Relaxed surfaces of Co3Mn (Fm-3m)

Miller indices refer to the conventional cell with roughly a = 5.7 Å. A slab's termination, or an adsorbate's site, needn't be the most stable one. Unless it was free, the lattice is the bulk crystal's, which may come from another functional.

A (110) slab (18 Co and 6 Mn atoms, net moment 54.6 μB), relaxed in r2SCAN:
24
Lattice="4.0232 0 0 0 5.6896 0 0 0 24.3379" pbc="T T F"
Mn 0 0 6.975
Co 2.012 1.51 7.222
Co 2.012 4.18 7.222
Co 0 2.845 7.294
Co 2.012 0 9.064
Co 0 1.383 9.168
Mn 2.012 2.845 9.183
Co 0 4.307 9.168
Mn 0 0 11.174
Co 2.012 1.417 11.176
Co 0 2.845 11.152
Co 2.012 4.273 11.176
Co 2.012 0 13.185
Co 0 1.428 13.162
Mn 2.012 2.845 13.164
Co 0 4.261 13.162
Mn 0 0 15.155
Co 2.012 1.462 15.17
Co 2.012 4.228 15.17
Co 0 2.845 15.274
Co 2.012 0 17.044
Co 0 1.335 17.116
Co 0 4.355 17.116
Mn 2.012 2.845 17.363

A (111) slab (12 Co and 4 Mn atoms, net moment 36.8 μB), relaxed in r2SCAN with the first 6 atoms held:
16
Lattice="4.0232 0 0 -2.0116 3.4842 0 0 0 26.5984" pbc="T T F"
Co 2.012 1.161 11.246
Co 0 0 12.067
Co 0 2.323 12.889
Mn 2.012 1.161 13.71
Co 0 0 14.531
Co 0 2.323 15.352
Mn 0 0 7.108
Co 0 2.323 8.094
Co 2.012 1.161 8.654
Co 0 0 9.619
Mn 0 2.323 10.437
Co 2.012 1.161 16.153
Mn 0 0 16.978
Co 0 2.323 17.935
Co 2.012 1.161 18.556
Co 0 0 19.298

A (331) slab (48 Co and 16 Mn atoms, net moment 146.9 μB), relaxed in r2SCAN:
64
Lattice="4.0232 0 0 0 17.5366 0 0 0 24.7223" pbc="T T F"
Mn 0 0.065 7.144
Co 0 7.367 7.648
Co 2.012 16.082 7.594
Co 2.012 5.992 7.985
Co 0 14.829 7.952
Co 0 4.705 8.204
Co 2.012 13.499 8.18
Mn 2.012 3.159 8.262
Mn 0 11.998 8.273
Co 2.012 10.554 8.817
Co 0 1.827 8.886
Co 2.012 0.488 8.99
Co 0 9.252 9.169
Co 2.012 7.935 9.32
Co 0 16.65 9.467
Mn 0 6.483 9.798
Mn 2.012 15.25 9.795
Co 2.012 5.034 10.094
Co 0 13.815 10.097
Co 2.012 12.449 10.319
Co 0 3.688 10.357
Co 2.012 2.333 10.714
Co 0 11.112 10.692
Mn 0 0.935 11.076
Mn 2.012 9.699 11.057
Co 0 8.312 11.41
Co 2.012 17.086 11.404
Co 2.012 6.913 11.703
Co 0 15.69 11.724
Co 2.012 14.294 12.043
Co 0 5.532 12.052
Mn 2.012 4.158 12.369
Mn 0 12.917 12.353
Co 0 2.781 12.68
Co 2.012 11.543 12.67
Co 2.012 1.386 12.999
Co 0 10.162 13.019
Co 2.012 8.763 13.312
Co 0 17.526 13.318
Mn 2.012 16.14 13.646
Mn 0 7.376 13.666
Co 2.012 5.964 14.03
Co 0 14.742 14.008
Co 0 4.626 14.404
Co 2.012 13.387 14.365
Co 2.012 3.26 14.625
Co 0 12.041 14.628
Mn 0 1.825 14.927
Mn 2.012 10.592 14.924
Co 2.012 0.425 15.255
Co 0 9.14 15.402
Co 2.012 7.824 15.553
Co 0 16.587 15.732
Co 2.012 15.248 15.836
Co 0 6.521 15.905
Mn 2.012 5.077 16.45
Co 0 3.576 16.542
Co 2.012 12.37 16.519
Mn 0 13.916 16.46
Co 0 11.083 16.737
Co 2.012 2.247 16.77
Co 0 0.993 17.129
Co 2.012 9.708 17.074
Mn 2.012 17.01 17.578

A (100) slab (12 Co and 4 Mn atoms, net moment 37.4 μB), relaxed in r2SCAN with the first 8 atoms held:
16
Lattice="4.0232 0 0 0 4.0232 0 0 0 24.2368" pbc="T T F"
Co 0 0 9.985
Mn 2.012 2.012 9.985
Co 2.012 0 11.407
Co 0 2.012 11.407
Mn 0 0 12.83
Co 2.012 2.012 12.83
Co 2.012 0 14.252
Co 0 2.012 14.252
Mn 0 0 6.952
Co 2.012 2.012 7.355
Co 2.012 0 8.531
Co 0 2.012 8.531
Mn 2.012 2.012 15.694
Co 0 0 15.794
Co 2.012 0 17.017
Co 0 2.012 17.017
